Relaxed surfaces of Cu2BeSnTe4 (I-42m)

Miller indices refer to the conventional cell with roughly a = 6.0 Å, c = 11.9 Å. A slab's termination, or an adsorbate's site, needn't be the most stable one. Unless it was free, the lattice is the bulk crystal's, which may come from another functional.

A (001) slab (3 Be, 6 Cu, 3 Sn and 12 Te atoms), relaxed in r2SCAN+rVV10:
24
Lattice="5.9559 0 0 0 5.9559 0 0 0 32.2832" pbc="T T F"
Cu 0 2.978 8.324
Te 4.43 1.152 8.524
Te 1.526 4.804 8.524
Be 0 0 10.127
Sn 2.978 2.978 10.118
Te 1.325 1.358 11.723
Te 4.631 4.598 11.723
Cu 2.978 0 13.111
Cu 0 2.978 13.165
Te 4.315 1.629 14.564
Te 1.641 4.327 14.564
Sn 0 0 16.142
Be 2.978 2.978 16.142
Te 1.641 1.629 17.719
Te 4.315 4.327 17.719
Cu 0 2.978 19.119
Cu 2.978 0 19.172
Te 4.631 1.358 20.561
Te 1.325 4.598 20.561
Be 0 0 22.156
Sn 2.978 2.978 22.165
Te 1.526 1.152 23.759
Te 4.43 4.804 23.759
Cu 0 2.978 23.959

A (001) slab (3 Be, 6 Cu, 3 Sn and 12 Te atoms), relaxed in r2SCAN+rVV10 with the first 12 atoms held:
24
Lattice="5.9559 0 0 0 5.9559 0 0 0 30.8603" pbc="T T F"
Te 1.638 1.638 11.718
Te 4.318 4.318 11.718
Cu 2.978 0 13.141
Cu 0 2.978 13.141
Te 4.616 1.34 14.564
Te 1.34 4.616 14.564
Be 0 0 16.142
Sn 2.978 2.978 16.142
Te 1.34 1.34 17.719
Te 4.616 4.616 17.719
Cu 2.978 0 19.142
Cu 0 2.978 19.142
Cu 2.978 0 7.494
Cu 0 2.978 7.494
Te 4.184 1.772 8.467
Te 1.772 4.184 8.467
Sn 0 0 10.047
Be 2.978 2.978 10.247
Te 4.331 1.625 20.55
Te 1.625 4.331 20.55
Sn 0 0 22.203
Be 2.978 2.978 22.172
Te 1.631 1.631 23.711
Te 4.325 4.325 23.711

A (112) slab (3 Be, 6 Cu, 3 Sn and 12 Te atoms), relaxed in r2SCAN+rVV10 with the first 8 atoms held:
24
Lattice="7.3314 0 0 0 8.4229 0 0 0 22.1648" pbc="T T F"
Te 2.622 4.211 10.587
Te 6.04 1.895 10.671
Te 6.04 6.528 10.671
Te 2.38 0 10.933
Be 0 0 11.578
Cu 3.666 2.106 11.578
Sn 0 4.211 11.578
Cu 3.666 6.317 11.578
Te 1.169 2.293 7.13
Te 1.169 6.13 7.13
Te 5.051 0 7.201
Te 4.746 4.211 7.445
Sn 2.425 0 8.113
Cu 6.103 2.158 8.108
Be 2.398 4.211 8.124
Cu 6.103 6.265 8.108
Te 0.032 0 14.014
Te 3.685 2.185 14.169
Te 3.685 6.238 14.169
Cu 1.224 2.125 14.436
Be 4.839 4.211 14.438
Cu 1.224 6.298 14.436
Te 7.215 4.211 14.496
Sn 4.982 0 15.618

A (110) slab (3 Be, 6 Cu, 3 Sn and 12 Te atoms), relaxed in r2SCAN+rVV10 with the first 8 atoms held:
24
Lattice="7.3314 0 0 -2.4929 6.8945 0 0 0 25.0198" pbc="T T F"
Be 0 0 11.351
Te -0.203 2.457 11.351
Sn 2.419 3.447 11.351
Te 2.459 6.25 11.351
Te -1.202 5.988 13.246
Cu 3.666 0 13.457
Cu -1.246 3.447 13.457
Te 3.711 2.541 13.668
Sn -2.287 6.75 6.888
Te -0.052 2.752 7.044
Te 2.232 6.008 7.044
Be 2.012 3.733 7.666
Te 3.691 2.555 9.011
Cu -1.225 3.458 9.211
Cu 1.169 6.871 9.211
Te -1.236 6.012 9.473
Te 0.07 2.771 15.536
Te 2.257 5.886 15.536
Sn -2.442 6.859 15.618
Be 2.477 3.407 15.662
Cu 3.321 0.252 17.144
Cu 5.731 3.686 17.144
Te 3.52 2.675 17.663
Te -1.261 6.03 17.958

A (111) slab (6 Be, 12 Cu, 6 Sn and 24 Te atoms), relaxed in r2SCAN+rVV10 with the first 19 atoms held:
48
Lattice="8.4229 0 0 -4.2115 12.7196 0 0 0 25.8787" pbc="T T F"
Be 0 7.057 10.791
Sn 4.211 7.057 10.791
Te 4.211 2.256 11.114
Te 0 2.116 11.512
Cu 2.106 3.529 11.784
Cu 6.317 3.529 11.784
Te -2.317 11.231 12.255
Te 2.317 11.231 12.255
Be 0 0 12.778
Sn 4.211 0 12.778
Te 0 7.918 13.101
Te 4.211 7.778 13.499
Cu -2.106 9.191 13.771
Cu 2.106 9.191 13.771
Te 2.317 4.174 14.242
Te 6.106 4.174 14.242
Sn 0 5.663 14.765
Be 4.211 5.663 14.765
Te 0 0.861 15.088
Te 0 3.43 7.107
Te 4.211 3.193 7.313
Cu 2.12 4.23 8.177
Cu 6.302 4.23 8.177
Te -1.906 12.52 8.223
Te 1.906 12.52 8.223
Sn 0 1.248 8.812
Be 4.211 1.292 8.795
Te 4.211 9.267 9.151
Te 0 9.064 9.492
Cu -2.071 10.504 9.802
Cu 2.071 10.504 9.802
Te 1.903 5.568 10.27
Te 6.52 5.568 10.27
Te 4.211 0.741 15.502
Cu 2.081 2.161 15.825
Cu 6.342 2.161 15.825
Be 0 11.148 16.163
Te -2.03 9.951 16.259
Te 2.03 9.951 16.259
Te 4.211 6.346 17.08
Cu -2.066 7.608 17.117
Cu 2.066 7.608 17.117
Sn 4.211 11.701 17.266
Te 0 6.255 17.552
Be 0 3.865 18.103
Te 1.996 2.621 18.338
Te 6.427 2.621 18.338
Sn 4.211 4.323 19.164

A (102) slab (5 Be, 10 Cu, 5 Sn and 20 Te atoms), relaxed in r2SCAN+rVV10:
40
Lattice="5.9559 0 0 0 16.9098 0 0 0 23.0556" pbc="T T F"
Sn 0.176 4.235 7.062
Te 4.583 10.726 7.082
Te 4.286 6.385 7.197
Te 4.674 14.74 7.17
Te 4.225 2.102 7.323
Cu 5.501 8.479 7.808
Cu 5.554 0.062 7.903
Be 5.628 12.748 7.875
Te 1.75 0.093 9.222
Cu 3.234 14.884 9.252
Be 3.061 2.226 9.435
Cu 3.057 6.282 9.423
Sn 3.03 10.579 9.379
Te 1.508 12.947 9.397
Te 1.416 8.283 9.455
Te 1.612 4.194 9.572
Te 4.678 6.457 11.395
Sn 0.133 0.064 11.528
Te 4.393 2.306 11.501
Be 0.099 8.519 11.528
Cu 0.045 12.75 11.472
Cu 0.045 4.287 11.584
Te 4.393 14.731 11.554
Te 4.678 10.58 11.661
Te 1.612 12.844 13.483
Te 1.416 8.755 13.6
Cu 3.057 10.755 13.633
Be 3.061 14.812 13.621
Te 1.508 4.09 13.659
Sn 3.03 6.459 13.677
Te 1.75 0.035 13.833
Cu 3.234 2.154 13.804
Cu 5.554 0.066 15.153
Be 5.628 4.29 15.181
Cu 5.501 8.559 15.247
Te 4.225 14.936 15.733
Te 4.674 2.297 15.886
Te 4.286 10.652 15.858
Te 4.583 6.312 15.973
Sn 0.176 12.803 15.994

A (211) slab (4 Be, 8 Cu, 4 Sn and 16 Te atoms), relaxed in r2SCAN+rVV10 with the first 12 atoms held:
32
Lattice="7.3314 0 0 0.0737 11.1664 0 0 0 24.5685" pbc="T T F"
Cu 6.159 5.591 10.39
Te 3.784 6.51 10.537
Be 4.912 1.604 11.04
Te 2.533 2.201 11.284
Cu 3.739 8.784 11.691
Te 1.365 9.544 12.228
Sn 2.493 4.797 12.341
Te 7.202 5.714 12.714
Cu 1.246 0.81 12.991
Te 6.204 1.729 13.137
Be 0.074 7.99 13.641
Te 5.025 8.587 13.884
Te 2.197 4.244 7.348
Te 0.956 0.092 7.649
Sn 4.221 2.327 7.669
Cu 3.283 0.026 8.339
Te 7.325 7.032 8.569
Cu 1.356 2.321 8.946
Be 2.103 6.006 8.896
Te 6.193 3.139 9.602
Sn 0.186 9.58 9.687
Te 4.854 10.476 10.158
Cu 6.205 3.99 14.33
Te 3.75 4.798 14.873
Sn 5.185 0.007 15.005
Cu 3.218 7.307 15.058
Te 2.481 0.791 15.301
Be 2.186 3.109 15.61
Te 0.982 8.048 15.862
Cu 0.654 10.513 16.217
Te 0.1 3.637 16.56
Te 6.49 1.051 17.34
